Relaxed surfaces of Sc2TaN3 (P63/mmc)

Miller indices refer to the conventional cell with roughly a = 3.1 Å, c = 15.6 Å. A slab's termination, or an adsorbate's site, needn't be the most stable one. Unless it was free, the lattice is the bulk crystal's, which may come from another functional.

A (10-10) slab (24 N, 16 Sc and 8 Ta atoms), relaxed in r2SCAN:
48
Lattice="3.0956 0 0 0 15.7417 0 0 0 28.3043" pbc="T T F"
Ta 0 11.806 7.764
N 1.548 10.474 8.382
N 1.548 13.138 8.382
Sc 0 9.169 9.278
Sc 0 14.443 9.278
N 1.548 7.876 10.116
N 1.548 15.736 10.116
Ta 1.548 11.806 10.221
Sc 0 1.277 11.025
Sc 0 6.594 11.025
N 0 10.473 11.055
N 0 13.139 11.055
N 1.548 2.595 11.921
N 1.548 5.276 11.921
Sc 1.548 9.17 11.931
Sc 1.548 14.443 11.931
N 0 0.019 12.788
Ta 0 3.935 12.755
N 0 7.851 12.788
Ta 0 11.806 12.864
Sc 1.548 1.313 13.693
Sc 1.548 6.558 13.693
N 1.548 10.489 13.733
N 1.548 13.123 13.733
N 0 2.618 14.571
N 0 5.253 14.571
Sc 0 9.184 14.611
Sc 0 14.429 14.611
Ta 1.548 3.935 15.441
N 1.548 7.89 15.516
Ta 1.548 11.806 15.549
N 1.548 15.722 15.516
Sc 0 1.299 16.373
Sc 0 6.572 16.373
N 0 10.466 16.383
N 0 13.147 16.383
N 1.548 2.602 17.249
N 1.548 5.268 17.249
Sc 1.548 9.148 17.279
Sc 1.548 14.464 17.279
Ta 0 3.935 18.083
N 0 0.006 18.189
N 0 7.865 18.189
Sc 1.548 1.299 19.026
Sc 1.548 6.572 19.026
N 0 2.604 19.923
N 0 5.267 19.923
Ta 1.548 3.935 20.54

A (20-21) slab (48 N, 32 Sc and 16 Ta atoms), relaxed in r2SCAN with the first 51 atoms held:
96
Lattice="3.0956 0 0 1.5478 31.5973 0 0 0 28.9238" pbc="T T F"
Sc 1.548 8.769 11.679
N 1.548 31.142 11.791
Sc 3.096 21.919 11.902
Ta 3.096 3.466 12.125
Sc 1.548 14 12.125
N 3.096 25.83 12.235
N 3.096 7.388 12.458
N 1.548 17.912 12.458
N 3.096 28.461 12.459
N 1.548 20.542 12.682
Sc 1.548 0.775 12.792
Ta 3.096 11.309 12.792
Sc 1.548 24.454 13.015
N 3.096 15.23 13.126
Sc 1.548 6.006 13.238
Ta 3.096 19.151 13.46
Sc 1.548 29.685 13.46
N 1.548 9.918 13.571
N 3.096 1.999 13.793
N 1.548 12.548 13.795
N 3.096 23.072 13.794
N 3.096 4.63 14.017
Sc 1.548 16.46 14.128
Ta 3.096 26.994 14.128
Sc 3.096 8.541 14.35
N 3.096 30.915 14.462
Sc 1.548 21.691 14.573
Ta 1.548 3.239 14.796
Sc 3.096 13.773 14.796
N 1.548 25.603 14.906
N 1.548 7.16 15.13
N 3.096 17.684 15.129
N 1.548 28.233 15.13
N 3.096 20.315 15.353
Sc 3.096 0.547 15.463
Ta 1.548 11.081 15.464
Sc 3.096 24.226 15.686
N 1.548 15.003 15.797
Sc 3.096 5.779 15.909
Ta 1.548 18.924 16.131
Sc 3.096 29.458 16.132
N 3.096 9.69 16.242
N 1.548 1.772 16.465
N 3.096 12.321 16.466
N 1.548 22.845 16.465
N 1.548 4.402 16.689
Sc 3.096 16.232 16.799
Ta 1.548 26.766 16.799
Sc 1.548 8.314 17.022
N 1.548 30.687 17.133
Sc 3.096 21.464 17.245
Ta 3.096 11.738 7.739
N 1.548 10.355 8.242
Sc 1.548 30.095 8.202
N 1.548 13.017 8.469
Sc 3.096 8.973 9.034
Ta 3.096 27.44 9.032
N 3.096 31.324 9.07
Sc 3.096 14.247 9.482
N 1.548 26.036 9.521
N 1.548 7.615 9.774
N 1.548 28.683 9.848
Sc 3.096 0.953 10.14
Ta 1.548 11.531 10.178
N 1.548 15.458 10.44
Sc 3.096 24.67 10.358
Sc 3.096 6.264 10.592
Sc 3.096 29.917 10.795
N 3.096 10.13 10.899
N 1.548 2.196 11.146
N 3.096 12.79 11.125
N 1.548 23.291 11.096
N 1.548 4.875 11.382
Sc 3.096 16.661 11.47
Ta 1.548 27.221 11.497
Ta 3.096 3.008 17.411
Sc 1.548 13.566 17.45
N 3.096 27.805 17.471
N 3.096 25.225 17.566
N 3.096 6.933 17.823
N 1.548 17.433 17.799
N 1.548 20.084 18.027
Sc 1.548 0.225 18.094
Sc 1.548 23.954 18.348
Sc 1.548 5.571 18.547
N 3.096 14.764 18.482
Ta 3.096 18.685 18.749
N 3.096 1.525 19.115
N 3.096 22.553 19.166
N 3.096 4.174 19.354
Sc 1.548 15.967 19.436
Ta 1.548 2.792 19.843
Sc 1.548 21.24 19.894
N 3.096 17.192 20.459
N 3.096 19.838 20.692
Ta 1.548 18.46 21.191

A (10-11) slab (24 N, 16 Sc and 8 Ta atoms), relaxed in r2SCAN with the first 20 atoms held:
48
Lattice="3.0956 0 0 1.5478 15.9683 0 0 0 27.2328" pbc="T T F"
N 1.548 11.89 11.636
Ta 1.548 2.529 11.854
Sc 3.096 7.85 11.854
Sc 1.548 15.76 12.295
N 1.548 6.409 12.515
Sc 3.096 13.027 12.736
Sc 3.096 4.967 13.176
Ta 1.548 10.288 13.176
N 1.548 0.928 13.395
N 1.548 3.531 13.838
N 3.096 8.837 13.835
N 1.548 14.168 13.836
N 3.096 11.44 14.278
Ta 3.096 2.079 14.497
Sc 1.548 7.4 14.497
Sc 3.096 15.309 14.937
N 3.096 5.959 15.158
Sc 1.548 12.576 15.378
Sc 1.548 4.517 15.819
Ta 3.096 9.838 15.819
Sc 3.096 13.885 7.525
Ta 1.548 11.172 8.134
N 3.096 9.73 8.499
N 1.548 15.035 8.487
N 3.096 12.341 9.054
Sc 1.548 8.304 9.216
Sc 1.548 0.207 9.659
N 3.096 6.865 9.847
Sc 1.548 13.495 10.094
Sc 1.548 5.464 10.552
Ta 3.096 10.738 10.569
N 3.096 1.35 10.771
N 3.096 3.998 11.237
N 1.548 9.279 11.174
N 3.096 14.657 11.172
N 3.096 0.482 16.04
N 3.096 3.09 16.487
N 1.548 8.246 16.453
N 3.096 13.818 16.463
N 1.548 10.83 16.576
Ta 1.548 1.639 17.088
Sc 3.096 6.912 17.125
Sc 1.548 14.806 17.527
N 1.548 5.454 17.827
Sc 3.096 4.089 18.438
N 1.548 0.023 18.674
N 1.548 2.621 19.133
Ta 3.096 1.213 19.503

A (10-12) slab (30 N, 20 Sc and 10 Ta atoms), relaxed in r2SCAN:
60
Lattice="3.0956 0 0 0 16.6297 0 0 0 27.5896" pbc="T T F"
Sc 1.548 0.919 7.672
Ta 1.548 11.867 7.702
N 0 10.419 7.855
Sc 1.548 8.912 8.312
N 0 1.888 8.749
N 0 7.427 8.704
N 0 12.917 8.696
N 1.548 15.967 8.806
Sc 1.548 5.935 9.164
N 0 4.419 9.615
Sc 1.548 14.078 9.781
Sc 0 0.082 10.039
Ta 1.548 2.894 10.002
Ta 0 11.124 10.041
N 1.548 9.596 10.406
Sc 0 8.092 10.833
N 1.548 6.576 11.233
N 1.548 12.111 11.249
N 0 14.899 11.233
N 1.548 1.075 11.3
Sc 0 5.066 11.693
N 1.548 3.548 12.106
Ta 0 2.016 12.535
Ta 1.548 10.289 12.539
Sc 0 13.1 12.474
Sc 1.548 15.832 12.529
N 0 8.755 12.943
Sc 1.548 7.244 13.374
N 0 0.18 13.798
N 0 5.722 13.795
N 0 11.263 13.791
N 1.548 14.037 13.795
Sc 1.548 4.199 14.216
N 0 2.688 14.647
Ta 1.548 1.155 15.05
Ta 0 9.428 15.054
Sc 1.548 12.241 15.06
Sc 0 14.973 15.116
N 1.548 7.896 15.483
Sc 0 6.378 15.897
N 1.548 10.369 16.289
N 1.548 15.963 16.34
N 1.548 4.868 16.356
N 0 13.175 16.356
Sc 0 3.351 16.757
N 1.548 1.847 17.184
Ta 0 0.319 17.548
Ta 1.548 8.55 17.588
Sc 0 11.362 17.551
Sc 1.548 13.995 17.809
N 0 7.025 17.974
Sc 1.548 5.508 18.426
N 0 9.556 18.841
N 1.548 12.106 18.784
N 0 4.017 18.886
N 0 15.156 18.893
Sc 1.548 2.532 19.278
N 0 1.024 19.734
Sc 1.548 10.524 19.918
Ta 1.548 16.207 19.887
